Relaxed structures: amorphous Mg36Si30Al29Ti5 oxide

A learned potential made each cell by melting and quenching, and set its density. DFT then relaxed only the atoms.

A cell of the glass (Al10Mg12O49Si10Ti), relaxed in r2SCAN:
82
Lattice="10.0746 0 0 0 10.0746 0 0 0 10.0746" pbc="T T T"
O 5.14 2.841 0.28
O 8.849 6.536 0.318
Mg 3.628 4.486 0.567
O 1.286 8.299 0.61
O 3.062 0.787 0.716
Al 8.409 4.867 0.674
O 7.641 1.35 1.016
O 9.927 4.314 1.343
Ti 1.623 9.984 1.336
O 5.998 7.646 1.388
Mg 7.893 8.072 1.589
Mg 0.242 6.397 1.736
O 0.309 1.336 1.822
Mg 6.477 2.677 1.931
O 2.356 3.839 2.091
O 7.278 4.582 2.077
Al 0.72 3.108 2.245
O 4.038 5.675 2.183
Al 8.677 0.949 2.4
Al 5.162 6.961 2.705
O 8.65 6.714 2.892
O 2.191 9.516 2.927
O 5.493 1.382 3.025
Si 2.739 5.13 3.029
Mg 4.073 0.014 3.073
O 1.703 6.372 3.057
O 8.315 9.523 3.23
Si 7.613 5.58 3.368
O 8.146 2.261 3.462
O 4.459 8.2 3.784
O 6.179 6.137 3.852
O 0.396 3.187 3.967
Mg 2.176 8.019 4.258
Si 8.964 3.188 4.524
O 3.061 4.612 4.544
Si 5.559 1.549 4.64
O 8.319 4.709 4.568
O 4.046 0.956 4.978
Al 7.911 9.394 5.001
O 5.802 3.006 5.234
O 6.759 0.671 5.387
Al 4.886 7.59 5.47
O 3.195 6.892 5.581
O 6.883 8.056 5.614
Si 2.363 5.52 5.757
O 0.828 5.774 5.798
O 1.904 9.346 5.846
O 8.835 2.889 6.136
O 9.307 9.3 6.077
Mg 4.923 4.329 6.339
Al 3.366 0.149 6.379
O 5.596 6.19 6.509
O 4.56 8.936 6.585
Mg 9.396 5.014 6.652
Mg 7.035 2.147 6.826
Si 0.628 9.414 6.907
Si 6.87 7.11 6.972
O 2.927 4.654 7.064
O 8.267 6.446 7.382
O 0.842 0.707 7.696
Mg 9.743 2.167 7.823
O 5.71 3.278 7.804
O 3.802 0.754 8
O 0.778 8.14 8.009
O 0.48 3.986 8.053
O 6.372 7.973 8.278
Al 4.905 9.262 8.312
O 8.016 1.343 8.393
Si 1.985 4.399 8.437
Mg 8.969 7.715 8.857
O 3.753 8.133 9.147
Al 2.068 7.615 9.199
O 2.796 3.24 9.266
Si 5.945 3.875 9.27
O 2.101 5.783 9.349
O 5.849 0.242 9.422
Al 3.866 1.737 9.485
O 5.114 5.229 9.545
O 7.519 3.999 9.552
Si 7.456 0.5 9.669
Mg 5.353 7.093 9.751
O 8.314 9.226 10.011

A cell of the glass (Al10Mg11O48Si9Ti2), relaxed in r2SCAN:
80
Lattice="9.9749 0 0 0 9.9749 0 0 0 9.9749" pbc="T T T"
Si 2.163 6.969 0.043
O 1.986 1.882 0.083
O 9.355 2.343 0.301
O 1.996 5.499 0.607
Si 5.15 7.485 0.558
O 8.65 5.151 0.8
Al 9.939 8.896 1.039
Si 0.736 1.881 1.082
O 1.66 8.145 1.136
O 5.274 9.021 1.119
O 0.461 0.44 1.727
O 5.02 6.46 1.772
O 8.897 7.679 1.821
Al 1.734 4.684 2.117
Si 8.955 6.025 2.118
O 1.033 3.006 2.241
Al 5.099 0.344 2.325
O 4.938 2.109 2.415
O 3.315 4.373 2.822
O 0.337 5.493 2.846
Al 2.378 8.558 2.808
O 6.696 0.153 3.124
Mg 7.044 8.004 3.069
O 3.583 9.784 3.15
O 7.754 5.973 3.219
O 2.78 6.933 3.343
Si 4.392 3.243 3.393
Al 4.358 6.013 3.389
O 7.957 3.05 3.653
O 5.473 4.476 3.793
Mg 9.899 2.852 3.858
O 1.041 8.751 3.922
Al 7.632 1.321 4.064
O 9.348 0.855 4.214
Al 7.204 4.575 4.184
O 5.293 7.403 4.159
O 3.908 2.551 4.772
Mg 3.551 0.576 5.004
Si 0.402 9.814 4.957
O 7.429 8.258 5.056
Ti 2.204 6.791 5.236
O 3.408 5.502 5.386
O 1.618 0.895 5.503
Si 5.876 8.12 5.475
O 0.296 3.167 5.728
O 7.243 1.614 5.764
O 7.55 4.97 5.85
Mg 8.871 7.269 5.807
O 5.317 9.711 5.771
O 0.617 6.265 6.107
O 2.859 8.193 6.088
O 9.869 8.991 6.23
Mg 3.973 3.849 6.335
Si 1.142 2.115 6.601
Si 6.248 0.782 6.716
Mg 8.582 3.576 6.737
O 5.564 7.452 6.892
O 5.131 1.816 7.26
O 2.521 2.678 7.28
Mg 6.562 5.891 7.52
O 0.219 1.354 7.669
O 5.228 4.477 7.74
O 8.464 6.854 7.703
Mg 3.919 8.226 7.721
Al 0.088 6.101 7.806
O 7.065 0.082 7.921
Mg 0.881 9.32 7.939
O 9.717 4.457 8.243
O 2.921 9.872 8.306
Al 5.734 3.022 8.49
O 7.521 3.035 8.61
O 1.239 7.192 8.69
Mg 7.682 8.32 8.7
Mg 8.599 1.118 8.802
Ti 3.241 1.621 8.78
O 9.325 9.279 9.42
O 6.315 7.196 9.481
Al 8.802 3.885 9.613
O 3.705 7.374 9.598
O 4.673 2.249 9.651

A cell of the glass (Al8Mg12O48Si10Ti2), relaxed in r2SCAN:
80
Lattice="10.0083 0 0 0 10.0083 0 0 0 10.0083" pbc="T T T"
O 6.397 0.335 0.519
Mg 9.021 4.452 0.526
O 5.322 5.448 0.669
O 8.482 8.699 0.698
Mg 9.841 1.412 0.757
O 9.858 6.202 0.845
Mg 6.679 2.296 0.995
Si 3.545 1.178 1.084
O 2.016 1.862 1.069
O 4.594 2.396 1.07
O 2.396 4.485 1.226
O 2.301 8.004 1.373
Si 7.579 9.726 1.511
Mg 1.529 6.193 1.739
O 0.1 3.28 1.922
O 8.373 1.03 2.021
Si 1.733 3.237 1.968
O 7.173 3.952 2.07
O 3.488 0.234 2.42
Al 5.866 5.097 2.367
O 4.657 7.87 2.48
Si 3.218 8.623 2.572
O 6.953 9.084 2.869
Mg 8.628 3.355 3.272
O 4.422 4.833 3.361
O 6.588 6.521 3.395
O 2.328 2.979 3.462
Si 5.908 8.037 3.478
O 1.644 5.662 3.804
O 9.052 5.282 4.081
O 2.672 8.379 4.061
Ti 3.187 4.745 4.587
O 0.691 1.127 4.72
Si 0.374 5.913 4.835
Al 7.514 5.86 4.795
Al 2.33 1.861 4.862
Mg 1.226 9.218 4.933
O 8.183 2.346 4.973
O 6.58 4.402 4.963
O 5.529 8.506 4.974
O 0.199 7.526 5.136
O 3.271 0.559 5.587
Al 9.21 1.079 5.647
Si 6.961 3.115 5.82
O 3.014 3.255 5.819
O 3.637 5.981 5.939
Mg 3.746 8.572 5.851
O 8.286 9.615 5.947
O 5.816 1.978 5.98
Mg 6.351 9.981 5.994
O 0.571 5.1 6.207
O 7.969 6.749 6.195
Al 9.167 8.125 6.56
O 0.763 9.438 6.836
Ti 4.153 1.723 7.135
O 7.618 3.644 7.206
O 9.534 1.594 7.368
Mg 1.591 3.949 7.507
O 5.202 0.09 7.637
Mg 8.931 5.576 7.552
Si 3.69 6.205 7.585
O 2.073 1.766 7.687
O 3.236 7.775 7.779
Si 0.875 0.687 7.865
O 5.246 5.928 8.076
O 9.462 7.468 8.193
Al 8.755 2.903 8.28
O 4.46 2.824 8.386
O 2.836 5.137 8.434
O 9.899 4.16 8.618
Al 5.329 9.566 9.329
O 0.752 0.152 9.375
O 7.6 6.016 9.444
Mg 2.259 8.683 9.446
Si 5.993 6.358 9.458
O 5.739 7.924 9.636
O 3.693 0.085 9.869
O 8.303 2.525 9.873
Mg 3.888 4.104 9.893
Al 8.92 7.262 9.855

A cell of the glass (Al10Mg12O49Si10Ti), relaxed in r2SCAN:
82
Lattice="10.0746 0 0 0 10.0746 0 0 0 10.0746" pbc="T T T"
O 0.996 10.018 0.065
O 5.821 7.205 0.157
Al 7.519 1.132 0.391
Mg 3.825 7.225 0.389
O 0.244 6.57 0.716
Mg 6.895 5.75 1.06
O 6.374 0.113 1.205
O 9.035 9.161 1.209
O 8.769 2.003 1.317
Al 8.983 3.732 1.287
Al 6.018 8.459 1.367
Mg 4.475 0.674 1.518
Al 1.998 2.92 1.509
O 3.763 3.081 1.649
O 0.664 4.233 1.832
O 4.284 8.69 1.827
Si 0.734 5.898 2.049
Mg 0.052 0.638 2.087
O 5.263 5.28 2.1
O 7.999 4.631 2.363
O 2.279 6.29 2.436
O 6.953 7.582 2.603
Si 4.607 3.948 2.718
O 1.652 1.694 2.77
Mg 8.78 8.158 2.839
O 9.917 6.512 3.28
O 4.26 0.96 3.412
O 5.759 3.153 3.552
Mg 5.848 6.398 3.645
O 3.508 4.5 3.813
O 9.464 9.748 3.768
Si 2.932 6.004 3.947
Mg 4.127 9.04 3.853
Mg 7.731 3.774 4.081
Al 2.697 1.362 4.2
O 7.726 1.635 4.237
O 4.095 7.071 4.25
Ti 5.798 1.561 4.705
Si 8.969 0.739 4.874
Al 0.03 5.931 4.955
O 2.534 9.833 4.976
O 1.795 6.002 5.11
O 5.621 9.801 5.115
O 9.47 4.328 5.152
O 6.703 5.464 5.167
O 0.143 1.71 5.256
O 3.546 2.346 5.425
O 8.897 6.94 5.829
O 6.323 2.446 6.217
Al 0.121 3.134 6.249
O 8.488 0.063 6.278
Si 7.427 6.405 6.301
Si 2.408 9.307 6.536
O 1.307 8.135 6.63
Si 3.248 3.292 6.731
Mg 5.819 4.263 6.671
O 3.941 4.791 6.709
O 6.558 7.652 6.748
Al 5.478 9.016 6.69
O 3.808 8.45 6.837
Mg 9.508 8.568 6.844
O 1.676 3.428 6.929
Mg 2.858 6.562 7.041
O 7.464 5.277 7.534
O 2.141 0.434 7.579
Mg 7.619 1.369 7.562
O 8.964 3.097 7.59
O 5.709 0.259 7.814
O 4.166 2.595 7.935
O 10.05 5.513 8.118
Si 8.776 4.558 8.318
Si 5.002 1.426 8.707
O 9.717 8.17 8.769
O 2.478 6.793 9.034
O 8.513 0.404 9.149
Al 0.733 6.757 9.126
Al 2.11 1.005 9.242
O 6.366 2.06 9.389
O 3.876 0.796 9.725
Si 9.594 9.416 9.802
O 8.326 4.455 9.866
O 1.631 2.489 9.981

A cell of the glass (Al10Mg11O48Si9Ti2), relaxed in r2SCAN:
80
Lattice="9.9749 0 0 0 9.9749 0 0 0 9.9749" pbc="T T T"
Mg 7.741 1.049 0.284
Si 9.785 8.756 0.27
Ti 1.616 6.206 0.374
O 2.235 2.03 0.613
O 3.386 6.102 0.562
O 6.437 2.511 0.929
O 0.901 4.45 0.894
O 4.31 0.475 1.42
Mg 0.558 1.267 1.428
O 8.145 4.72 1.527
O 6.87 9.607 1.479
Si 3.198 1.589 1.812
O 9.769 9.284 1.837
O 8.722 1.815 2.025
O 0.48 6.649 2.001
Al 7.558 3.16 2.145
Al 9.799 5.059 2.118
Si 5.431 9.574 2.218
O 4.893 8.035 2.414
O 3.983 2.87 2.529
O 2.09 0.863 2.799
Mg 1.22 8.288 2.753
Mg 8.198 9.964 2.877
O 4.393 5.482 3.46
Si 3.616 4.052 3.613
O 2.012 4.249 3.581
Si 4.24 7.15 3.627
O 5.699 0.296 3.676
O 7.007 3.242 3.848
O 9.432 4.636 3.814
O 2.674 7.491 3.773
Mg 5.644 2 4.636
O 0.696 9.081 4.582
Mg 1.825 0.677 4.672
O 8.07 9.225 4.676
Al 7.975 4.33 4.832
O 4.108 3.308 5.036
Ti 0.853 4.118 5.043
O 5.068 7.597 4.95
Mg 6.212 9.189 5.316
O 1.456 2.461 5.475
Mg 1.607 7.379 5.47
Si 9.375 9.014 5.597
O 7.208 5.619 5.695
O 3.349 0.779 5.944
O 1.75 5.441 5.942
O 9.097 3.774 6.092
O 9.541 7.454 6.128
O 6.104 1.006 6.309
Al 3.053 2.515 6.299
Mg 5.561 6.492 6.408
O 9.533 0.151 6.738
O 2.546 8.289 6.794
Al 8.23 6.527 6.856
O 6.977 7.763 7.2
Si 3.054 9.696 7.246
Al 2.681 5.268 7.449
O 2.924 3.543 7.659
O 4.23 6.021 7.724
Si 5.689 0.788 7.846
Al 8.879 3.737 7.867
O 4.533 9.614 7.941
O 2.033 0.638 8.075
Al 0.34 0.959 8.065
O 8.482 5.434 8.216
O 0.197 2.679 8.36
O 5.152 2.148 8.579
O 6.875 0.12 8.743
O 7.582 2.88 8.68
O 1.487 5.508 8.668
Al 6.981 8.351 8.891
Mg 1.722 3.431 9.334
Si 6.158 3.121 9.418
Al 4.729 6.085 9.431
O 9.635 0.327 9.607
O 5.773 4.655 9.569
O 6.035 7.177 9.711
O 8.524 7.898 9.695
Mg 7.563 5.85 9.974
O 1.235 8.076 9.974

A cell of the glass (Al8Mg12O48Si10Ti2), relaxed in r2SCAN:
80
Lattice="10.0083 0 0 0 10.0083 0 0 0 10.0083" pbc="T T T"
Mg 0.39 1.546 0.014
O 8.583 7.172 0.263
Si 0.008 7.951 0.323
Mg 7.592 9.563 0.266
O 7.164 4.419 0.376
O 3.375 0.707 0.691
O 9.545 9.527 0.665
O 7.237 1.616 0.803
O 1.892 2.875 0.891
O 4.645 3.676 0.871
O 9.892 4.894 0.928
O 6.136 8.47 0.913
Al 3.503 2.417 1.368
Mg 2.637 6.647 1.612
O 0.962 7.675 1.587
O 9.614 2.234 1.654
Ti 0.863 3.896 2.018
Mg 6.103 4.241 2.118
Si 8.129 1.975 2.195
Al 5.579 7.839 2.43
O 3.854 7.981 2.367
Mg 3.291 9.839 2.501
Mg 9.999 9.244 2.6
O 2.147 5.091 2.717
O 6.087 6.166 2.894
O 8.162 0.539 2.971
O 7.541 3.222 3.048
O 3.688 1.936 3.115
O 1.62 9.732 3.493
O 0.331 3.448 3.834
O 5.998 8.805 3.945
O 4.951 4.233 4.016
O 8.92 8.357 4.051
Al 7.596 9.531 4.253
Si 5.682 5.631 4.429
Mg 8.64 4.393 4.533
Al 4.052 2.857 4.598
Mg 1.907 5.547 4.614
O 0.029 6.07 4.75
O 4.614 6.644 5.095
Si 1.889 9.694 5.083
Al 0.825 2.677 5.295
O 7.03 5.418 5.312
Si 9.628 7.526 5.279
Al 4.91 8.353 5.36
O 3.442 9.31 5.356
O 2.424 3.654 5.583
O 1.367 1.095 5.684
O 7.693 0.231 5.813
O 0.916 8.528 5.79
O 4.842 2.241 5.997
O 9.416 3.346 6.206
O 8.767 7.565 6.612
O 2.219 5.976 6.727
O 6.056 8.361 6.743
Si 2.406 4.435 7.117
Mg 7.29 6.369 7.109
Si 7.025 9.647 7.151
Si 5.056 1.97 7.561
Mg 9.941 9.027 7.694
O 6.012 0.694 7.829
Si 9.528 3.746 7.783
O 3.768 4.208 7.906
O 1.15 3.831 7.968
O 8.717 5.096 8.196
O 3.676 1.539 8.282
Mg 2.475 7.177 8.331
O 8.088 9.435 8.345
O 5.934 3.096 8.421
O 5.927 6.12 8.591
O 1.39 0.41 8.79
O 8.939 2.605 8.809
O 3.553 8.83 8.758
O 0.741 7.725 8.912
Si 2.977 0.312 9.102
Ti 4.835 4.832 9.273
Al 7.288 2.853 9.536
Mg 5.06 7.753 9.46
O 3.63 6.215 9.821
Al 8.54 5.465 9.99
